Tetragonal Tl4CdHgSi2Se8 from first principles

Tl4CdHgSi2Se8 was modelled from Tl2HgSiTe4 (I-42m; itself a constructed crystal) by replacing 50% of the Hg by Cd in an ordered pattern, then replacing Te by Se.

We optimised the atoms and lattice with plane-wave r2SCAN in VASP, keeping the symmetry. We then ran G0W0@r2SCAN (VASP) on the result. For comparison we relaxed it with PBEsol (VASP).

Computing times, on virtual CPUs of a shared Intel Xeon server
Method | k-points | One run
r2SCAN (VASP) | 4×3×3 | 3.7 min on 2 CPUs
PBEsol (VASP) | 4×3×3 | 3.9 min on 1 CPU
SCAN (VASP) | 4×3×3 | 2.5 min on 6 CPUs
MVS (VASP) | 4×3×3 | 6.3 min on 1 CPU
SOGGA11-X (VASP) | 2×2×2 | 4.4 min on 16 CPUs
HSE06 (VASP) | 3×2×2 | 4.8 min on 16 CPUs
G0W0@r2SCAN (VASP) | 2×2×2 | 25 min on 16 CPUs
evGW0@r2SCAN (VASP) | 2×1×1 | 12 min on 16 CPUs
One run is the wall time to compute the 16-atom cell from scratch, at fixed geometry with those k-points, plus any analysis of its bands, orbitals and charges, which differs between methods. Semilocal runs correct the energies, forces and stresses of HSE06 (VASP) for a coarse k-mesh, and a single run's time leaves them out.

The G0W0@r2SCAN gap is rough, as its basis and k-mesh aren't fully converged. Spin-orbit coupling is left out of the properties listed below, though the crystal holds Hg and Tl. Optical values are for the mean permittivity over polarisations, from direct transitions, broadened by 0.1 eV or more, and lack excitons, local fields and phonons. They have a k-mesh of their own (6×4×4), which can leave them a few per cent off. For G0W0@r2SCAN they come from the transitions of r2SCAN, all moved by the difference between the direct gaps, which can jump by a few tenths of an eV where that gap changes its k-point or its bands. The onset of absorption is not the band gap. In tests on known crystals, it was typically 23% too low in PBEsol and 8% too low in r2SCAN.

Tetragonal, P-42m (No. 111), with a = 8.089 Å, c = 6.761 Å
Si 1c (0, 0, 1/2), 1d (1/2, 1/2, 0)
Se 4n (0.160, 0.160, 0.707), 4n (0.339, 0.339, 0.205)
Cd 1a (0, 0, 0)
Hg 1b (1/2, 1/2, 1/2)
Tl 2e (0, 1/2, 0), 2f (0, 1/2, 1/2)

At 0 K, PBEsol finds no imaginary vibration at the zone centre, though the machine-learned potential PET-OMat-S finds a vibration that is very soft or unstable.

Property | r2SCAN | G0W0@r2SCAN | PBEsol
Band gap (eV) | 1.19 | 1.66 | 0.62
Formation energy (eV/atom) | −0.543 | n/a | −0.418
Volume per atom (Å³) | 27.65 | n/a | 26.15
Onset of strong absorption (10 per μm), in eV | 2.22 | 2.63 | 1.89

In r2SCAN the valence edge is mainly Se p and Tl s; the conduction edge is mainly Tl p. The self-consistent evGW0@r2SCAN in the program VASP gives a band gap of 1.74 eV. SOGGA11-X typically makes a semiconductor's gap 1.6 eV too wide. The hybrid SOGGA11-X in the program VASP disagrees on the band gap, giving 2.89 eV.